Relaxed crystal structures

TiTa3N6 (P-6m2), relaxed in r2SCAN:
{"group": "P-6m2", "cell": {"a": 5.406, "c": 5.495}, "sites": [["Ti", "1a", 0, 0, 0], ["Ta", "1b", 0, 0, 0.5], ["Ta", "1c", "1/3", "2/3", 0], ["Ta", "1d", "1/3", "2/3", 0.5], ["N", "6n", 0.1662, 0.8338, 0.2498]]}

TiTa3N6 (Ia-3), relaxed in r2SCAN:
{"group": "Ia-3", "cell": {"a": 9.694}, "sites": [["Ti", "8b", 0.25, 0.25, 0.25], ["Ta", "24d", 0.963, 0, 0.25], ["N", "48e", 0.3959, 0.153, 0.3789]]}

TiTa3N6 (Cmcm), relaxed in r2SCAN:
{"group": "Cmcm", "cell": {"a": 4.134, "b": 9.47, "c": 12.189}, "sites": [["Ti", "4a", 0, 0, 0], ["Ta", "8f", 0, 0.692, 0.0887], ["Ta", "4c", 0, 0.0355, 0.25], ["N", "4b", 0, 0.5, 0], ["N", "8f", 0, 0.1905, 0.0801], ["N", "8f", 0, 0.8941, 0.1423], ["N", "4c", 0, 0.6129, 0.25]]}

TiTa3N6 (Cmcm), relaxed in r2SCAN:
{"group": "Cmcm", "cell": {"a": 4.121, "b": 9.585, "c": 12.411}, "sites": [["Ta", "4a", 0, 0, 0], ["Ta", "8f", 0, 0.6923, 0.1019], ["Ti", "4c", 0, 0.026, 0.25], ["N", "4b", 0, 0.5, 0], ["N", "8f", 0, 0.1884, 0.0828], ["N", "8f", 0, 0.8905, 0.1424], ["N", "4c", 0, 0.608, 0.25]]}

TiTa3N6 (Cmm2), relaxed in r2SCAN:
{"group": "Cmm2", "cell": {"a": 5.885, "b": 5.88, "c": 5.816}, "sites": [["Ti", "2a", 0, 0, 0.245], ["Ta", "2b", 0, 0.5, 0.2479], ["Ta", "4c", 0.25, 0.25, 0.7671], ["N", "4c", 0.25, 0.25, 0.1471], ["N", "2a", 0, 0, 0.8638], ["N", "2b", 0, 0.5, 0.8662], ["N", "4d", 0.2514, 0, 0.5067]]}

TiTa3N6 (P63/mcm), relaxed in r2SCAN:
{"group": "P6_3/mcm", "cell": {"a": 5.242, "c": 9.948}, "sites": [["Ti", "2b", 0, 0, 0], ["Ta", "6g", 0.3418, 0, 0.25], ["N", "12k", 0.6908, 0, 0.129]]}

TiTa3N6 (C2/m), relaxed in r2SCAN:
{"group": "C2/m", "cell": {"a": 5.333, "b": 9.215, "c": 5.142, "beta": 109.66}, "sites": [["Ti", "2b", 0, 0.5, 0], ["Ta", "2c", 0, 0, 0.5], ["Ta", "4h", 0, 0.6719, 0.5], ["N", "4i", 0.278, 0, 0.2664], ["N", "8j", 0.2477, 0.3425, 0.2692]]}

TiTa3N6 (R3), relaxed in r2SCAN:
{"group": "R3", "cell": {"a": 5.228, "c": 14.283}, "sites": [["Ti", "3a", 0, 0, 0.352], ["Ta", "3a", 0, 0, 0.1409], ["Ta", "3a", 0, 0, 0.6437], ["Ta", "3a", 0, 0, 0.8529], ["N", "9b", 0.3075, 0.0001, 0.2473], ["N", "9b", 0.6918, -0.0009, 0.747]]}

TiTa3N6 (C2/m), relaxed in r2SCAN:
{"group": "C2/m", "cell": {"a": 10.033, "b": 3.982, "c": 48.821, "beta": 94.41}, "sites": [["Ti", "4i", 0.0359, 0, 0.4314], ["Ti", "4i", 0.7345, 0, 0.4518], ["Ti", "4i", 0.428, 0, 0.4699], ["Ti", "4i", 0.1434, 0, 0.488], ["Ta", "4i", 0.8692, 0, 0.0127], ["Ta", "4i", 0.2204, 0, 0.0526], ["Ta", "4i", 0.8989, 0, 0.0926], ["Ta", "4i", 0.1796, 0, 0.118], ["Ta", "4i", 0.8584, 0, 0.1579], ["Ta", "4i", 0.21, 0, 0.1979], ["Ta", "4i", 0.9482, 0, 0.2233], ["Ta", "4i", 0.2989, 0, 0.2632], ["Ta", "4i", 0.9771, 0, 0.3031], ["Ta", "4i", 0.2605, 0, 0.3286], ["Ta", "4i", 0.9479, 0, 0.3692], ["Ta", "4i", 0.2949, 0, 0.4079], ["N", "4i", 0.318, 0, 0.0155], ["N", "4i", 0.057, 0, 0.0251], ["N", "4i", 0.7807, 0, 0.0527], ["N", "4i", 0.0775, 0, 0.0802], ["N", "4i", 0.3457, 0, 0.0898], ["N", "4i", 0.7329, 0, 0.1209], ["N", "4i", 0.0012, 0, 0.1305], ["N", "4i", 0.2981, 0, 0.158], ["N", "4i", 0.022, 0, 0.1856], ["N", "4i", 0.761, 0, 0.1952], ["N", "4i", 0.397, 0, 0.2262], ["N", "4i", 0.1359, 0, 0.2359], ["N", "4i", 0.8597, 0, 0.2634], ["N", "4i", 0.1573, 0, 0.2911], ["N", "4i", 0.4247, 0, 0.3006], ["N", "4i", 0.8134, 0, 0.332], ["N", "4i", 0.0806, 0, 0.3409], ["N", "4i", 0.3826, 0, 0.3699], ["N", "4i", 0.1117, 0, 0.3941], ["N", "4i", 0.8407, 0, 0.4107], ["N", "4i", 0.5233, 0, 0.435], ["N", "4i", 0.234, 0, 0.4499], ["N", "4i", 0.9379, 0, 0.4713], ["N", "4i", 0.6478, 0, 0.4903]]}

TiTa3N6 (Cm), relaxed in r2SCAN:
{"group": "Cm", "cell": {"a": 10.053, "b": 3.98, "c": 42.549, "beta": 95.33}, "sites": [["Ti", "2a", 0.222, 0, 0.4432], ["Ti", "2a", 0.5466, 0, 0.4676], ["Ti", "2a", 0.8541, 0, 0.4919], ["Ti", "2a", 0.1659, 0, 0.5131], ["Ti", "2a", 0.4806, 0, 0.5378], ["Ti", "2a", 0.7894, 0, 0.5597], ["Ti", "2a", 0.0633, 0, 0.5839], ["Ta", "2a", 0.9474, 0, 0.4216], ["Ta", "2a", 0.8762, 0, 0.016], ["Ta", "2a", 0.2298, 0, 0.0618], ["Ta", "2a", 0.9114, 0, 0.1077], ["Ta", "2a", 0.1937, 0, 0.1369], ["Ta", "2a", 0.8762, 0, 0.1828], ["Ta", "2a", 0.2309, 0, 0.2286], ["Ta", "2a", 0.9714, 0, 0.258], ["Ta", "2a", 0.3235, 0, 0.3039], ["Ta", "2a", 0.0008, 0, 0.3503], ["Ta", "2a", 0.2805, 0, 0.3769], ["Ta", "2a", 0.1355, 0, 0.9867], ["Ta", "2a", 0.7811, 0, 0.9409], ["Ta", "2a", 0.0987, 0, 0.895], ["Ta", "2a", 0.8164, 0, 0.8658], ["Ta", "2a", 0.1347, 0, 0.8199], ["Ta", "2a", 0.7809, 0, 0.774], ["Ta", "2a", 0.0404, 0, 0.7448], ["Ta", "2a", 0.6872, 0, 0.6987], ["Ta", "2a", 1.0074, 0, 0.653], ["Ta", "2a", 0.7251, 0, 0.6249], ["N", "2a", 0.3248, 0, 0.0194], ["N", "2a", 0.0646, 0, 0.0304], ["N", "2a", 0.7903, 0, 0.062], ["N", "2a", 0.089, 0, 0.0936], ["N", "2a", 0.3577, 0, 0.1047], ["N", "2a", 0.7477, 0, 0.1403], ["N", "2a", 0.0167, 0, 0.1514], ["N", "2a", 0.3159, 0, 0.183], ["N", "2a", 0.0419, 0, 0.2147], ["N", "2a", 0.7822, 0, 0.2257], ["N", "2a", 0.4198, 0, 0.2616], ["N", "2a", 0.1599, 0, 0.2722], ["N", "2a", 0.8858, 0, 0.3048], ["N", "2a", 0.1769, 0, 0.3344], ["N", "2a", 0.4511, 0, 0.3472], ["N", "2a", 0.8261, 0, 0.3784], ["N", "2a", 0.1085, 0, 0.3973], ["N", "2a", 0.4129, 0, 0.4243], ["N", "2a", 0.7403, 0, 0.4486], ["N", "2a", 0.044, 0, 0.4693], ["N", "2a", 0.3551, 0, 0.4911], ["N", "2a", 0.6868, 0, 0.9837], ["N", "2a", 0.9469, 0, 0.9726], ["N", "2a", 0.2207, 0, 0.941], ["N", "2a", 0.9215, 0, 0.9094], ["N", "2a", 0.6526, 0, 0.8984], ["N", "2a", 0.2627, 0, 0.8627], ["N", "2a", 0.9939, 0, 0.8517], ["N", "2a", 0.6951, 0, 0.8201], ["N", "2a", 0.9696, 0, 0.7884], ["N", "2a", 0.2296, 0, 0.7774], ["N", "2a", 0.5919, 0, 0.7416], ["N", "2a", 0.8518, 0, 0.7308], ["N", "2a", 0.1246, 0, 0.6985], ["N", "2a", 0.8312, 0, 0.6682], ["N", "2a", 0.5578, 0, 0.6564], ["N", "2a", 0.1791, 0, 0.6251], ["N", "2a", 0.9008, 0, 0.6061], ["N", "2a", 0.6026, 0, 0.5799], ["N", "2a", 0.284, 0, 0.5543], ["N", "2a", 0.9762, 0, 0.5364], ["N", "2a", 0.665, 0, 0.5131]]}

TiTa3N6 (Cm), relaxed in r2SCAN:
{"group": "Cm", "cell": {"a": 10.153, "b": 3.984, "c": 6.12, "beta": 107.55}, "sites": [["Ti", "2a", 0.345, 0, 0.18], ["Ta", "2a", 0.6468, 0, 0.326], ["Ta", "2a", 0.3575, 0, 0.6814], ["Ta", "2a", 0.659, 0, 0.8396], ["N", "2a", 0.5017, 0, 0.0054], ["N", "2a", 0.5019, 0, 0.5061], ["N", "2a", 0.8032, 0, 0.1582], ["N", "2a", 0.1982, 0, 0.3555], ["N", "2a", 0.8068, 0, 0.6577], ["N", "2a", 0.2004, 0, 0.8542]]}

TiTa3N6 (Cm), relaxed in r2SCAN:
{"group": "Cm", "cell": {"a": 10.097, "b": 3.968, "c": 19.126, "beta": 107.32}, "sites": [["Ti", "2a", 0.333, 0, 0.471], ["Ti", "2a", 0.669, 0, 0.5215], ["Ti", "2a", 0.9573, 0, 0.5752], ["Ta", "2a", -0.0123, 0, 0.3993], ["Ta", "2a", 0.8474, 0, 0.013], ["Ta", "2a", 0.2389, 0, 0.1195], ["Ta", "2a", -0.0422, 0, 0.2262], ["Ta", "2a", 0.2681, 0, 0.2926], ["Ta", "2a", 0.0799, 0, 0.9451], ["Ta", "2a", 0.6826, 0, 0.8377], ["Ta", "2a", 0.9576, 0, 0.7308], ["Ta", "2a", 0.6555, 0, 0.6691], ["N", "2a", 0.2992, 0, 0.0239], ["N", "2a", 0.049, 0, 0.0488], ["N", "2a", 0.8035, 0, 0.1236], ["N", "2a", 0.1266, 0, 0.1962], ["N", "2a", 0.4068, 0, 0.2207], ["N", "2a", 0.8271, 0, 0.2987], ["N", "2a", 0.1172, 0, 0.3371], ["N", "2a", 0.4499, 0, 0.3984], ["N", "2a", 0.831, 0, 0.466], ["N", "2a", 0.6302, 0, 0.9405], ["N", "2a", 0.8792, 0, 0.9154], ["N", "2a", 0.1211, 0, 0.8405], ["N", "2a", 0.8013, 0, 0.7713], ["N", "2a", 0.5136, 0, 0.7414], ["N", "2a", 0.1142, 0, 0.671], ["N", "2a", 0.8144, 0, 0.6246], ["N", "2a", 0.492, 0, 0.5632], ["N", "2a", 0.1469, 0, 0.4965]]}

TiTa3N6 (C2), relaxed in r2SCAN:
{"group": "C2", "cell": {"a": 5.023, "b": 9.676, "c": 5.021, "beta": 105.01}, "sites": [["Ti", "2a", 0, 0.153, 0], ["Ta", "2a", 0, 0.8516, 0], ["Ta", "2b", 0, 0.6445, 0.5], ["Ta", "2b", 0, 0.3428, 0.5], ["N", "4c", 0.2497, -0.0018, 0.2507], ["N", "4c", 0.7501, 0.195, 0.2503], ["N", "4c", 0.7495, 0.8009, 0.2473]]}

TiTa3N6 (F222), relaxed in r2SCAN:
{"group": "F222", "cell": {"a": 8.484, "b": 6.172, "c": 18.051}, "sites": [["Ti", "8g", 0, 0, 0.0841], ["Ta", "8g", 0, 0, 0.2581], ["Ta", "8h", 0.25, 0.25, 0.1593], ["Ta", "8h", 0.25, 0.25, 0.9902], ["N", "16k", 0.24, 0.0128, 0.0787], ["N", "16k", 0.0093, 0.2368, 0.1721], ["N", "8i", 0.25, 0.0234, 0.25], ["N", "8f", 0, 0.2233, 0]]}

Ta2N3 (Immm), relaxed in r2SCAN:
{"group": "Immm", "cell": {"a": 3.073, "b": 3.983, "c": 9.789}, "sites": [["Ta", "4i", 0, 0, 0.1474], ["N", "2b", 0, 0.5, 0.5], ["N", "4j", 0.5, 0, 0.3062]]}

Ta2N3 (Cm), no spin, relaxed in r2SCAN:
{"group": "Cm", "cell": {"a": 10.134, "b": 4.012, "c": 42.951, "beta": 95.59}, "sites": [["Ta", "2a", 0.222, 0, 0.4432], ["Ta", "2a", 0.5595, 0, 0.4675], ["Ta", "2a", 0.8602, 0, 0.4997], ["Ta", "2a", 0.1989, 0, 0.5201], ["Ta", "2a", 0.4615, 0, 0.5436], ["Ta", "2a", 0.8079, 0, 0.5718], ["Ta", "2a", 0.0677, 0, 0.5918], ["Ta", "2a", 0.9651, 0, 0.4235], ["Ta", "2a", 0.8855, 0, 0.0218], ["Ta", "2a", 0.24, 0, 0.0669], ["Ta", "2a", 0.9219, 0, 0.112], ["Ta", "2a", 0.2044, 0, 0.141], ["Ta", "2a", 0.8875, 0, 0.186], ["Ta", "2a", 0.2437, 0, 0.2312], ["Ta", "2a", 0.9846, 0, 0.2602], ["Ta", "2a", 0.3364, 0, 0.3053], ["Ta", "2a", 0.0135, 0, 0.3511], ["Ta", "2a", 0.2982, 0, 0.3776], ["Ta", "2a", 0.1438, 0, 0.9929], ["Ta", "2a", 0.7888, 0, 0.9478], ["Ta", "2a", 0.1064, 0, 0.9026], ["Ta", "2a", 0.8241, 0, 0.8737], ["Ta", "2a", 0.1413, 0, 0.8286], ["Ta", "2a", 0.7861, 0, 0.7836], ["Ta", "2a", 0.0447, 0, 0.7543], ["Ta", "2a", 0.6924, 0, 0.7095], ["Ta", "2a", 1.0154, 0, 0.6628], ["Ta", "2a", 0.7351, 0, 0.6381], ["N", "2a", 0.3338, 0, 0.025], ["N", "2a", 0.0738, 0, 0.0359], ["N", "2a", 0.7992, 0, 0.0671], ["N", "2a", 0.0992, 0, 0.0983], ["N", "2a", 0.3681, 0, 0.1092], ["N", "2a", 0.7589, 0, 0.1443], ["N", "2a", 0.0279, 0, 0.1553], ["N", "2a", 0.3285, 0, 0.1864], ["N", "2a", 0.0546, 0, 0.2178], ["N", "2a", 0.7951, 0, 0.2286], ["N", "2a", 0.4327, 0, 0.2639], ["N", "2a", 0.173, 0, 0.2745], ["N", "2a", 0.8986, 0, 0.3067], ["N", "2a", 0.191, 0, 0.3362], ["N", "2a", 0.464, 0, 0.3486], ["N", "2a", 0.844, 0, 0.3796], ["N", "2a", 0.1241, 0, 0.3974], ["N", "2a", 0.4153, 0, 0.4259], ["N", "2a", 0.7619, 0, 0.4527], ["N", "2a", 0.0522, 0, 0.4749], ["N", "2a", 0.3765, 0, 0.4925], ["N", "2a", 0.6955, 0, 0.9899], ["N", "2a", 0.9554, 0, 0.979], ["N", "2a", 0.2297, 0, 0.9478], ["N", "2a", 0.9295, 0, 0.9166], ["N", "2a", 0.6605, 0, 0.9057], ["N", "2a", 0.2697, 0, 0.8706], ["N", "2a", 1.0007, 0, 0.8596], ["N", "2a", 0.7005, 0, 0.8285], ["N", "2a", 0.975, 0, 0.7971], ["N", "2a", 0.2345, 0, 0.7863], ["N", "2a", 0.5967, 0, 0.751], ["N", "2a", 0.8562, 0, 0.7405], ["N", "2a", 0.131, 0, 0.7082], ["N", "2a", 0.84, 0, 0.6794], ["N", "2a", 0.5662, 0, 0.6656], ["N", "2a", 0.1896, 0, 0.6344], ["N", "2a", 0.9076, 0, 0.6171], ["N", "2a", 0.6122, 0, 0.5886], ["N", "2a", 0.2663, 0, 0.5672], ["N", "2a", 1.0042, 0, 0.5409], ["N", "2a", 0.6589, 0, 0.5178]]}

TiTa3N6 (C2/m), relaxed in r2SCAN:
{"group": "C2/m", "cell": {"a": 13.317, "b": 3.994, "c": 12.224, "beta": 133.34}, "sites": [["Ti", "4i", 0.1467, 0, 0.1095], ["Ta", "4i", 0.1479, 0, 0.3567], ["Ta", "4i", 0.1559, 0, 0.6231], ["Ta", "4i", 0.1527, 0, 0.868], ["N", "4i", -0.0005, 0, 0.1257], ["N", "4i", -0.0007, 0, 0.3753], ["N", "4i", 0.6977, 0, 0.1486], ["N", "4i", 0.6965, 0, 0.3979], ["N", "4i", 0.6973, 0, 0.6471], ["N", "4i", 0.6968, 0, 0.8974]]}

TiTa3N6 (P21/c), relaxed in r2SCAN:
{"group": "P2_1/c", "cell": {"a": 6.351, "b": 5.59, "c": 6.239, "beta": 104.19}, "sites": [["Ti", "2a", 0, 0, 0], ["Ta", "2c", 0, 0, 0.5], ["Ta", "4e", 0.4167, 0.2449, 0.8543], ["N", "4e", 0.0336, 0.2495, 0.7585], ["N", "4e", 0.3331, 0.0058, 0.0841], ["N", "4e", 0.3344, 0.0015, 0.5828]]}

TiTa3N6 (P21/c), relaxed in r2SCAN+rVV10:
{"group": "P2_1/c", "cell": {"a": 6.339, "b": 5.581, "c": 6.225, "beta": 104.18}, "sites": [["Ti", "2a", 0, 0, 0], ["Ta", "2c", 0, 0, 0.5], ["Ta", "4e", 0.4165, 0.2448, 0.8542], ["N", "4e", 0.0335, 0.2495, 0.7585], ["N", "4e", 0.3329, 0.0053, 0.0841], ["N", "4e", 0.3344, 0.0011, 0.5828]]}
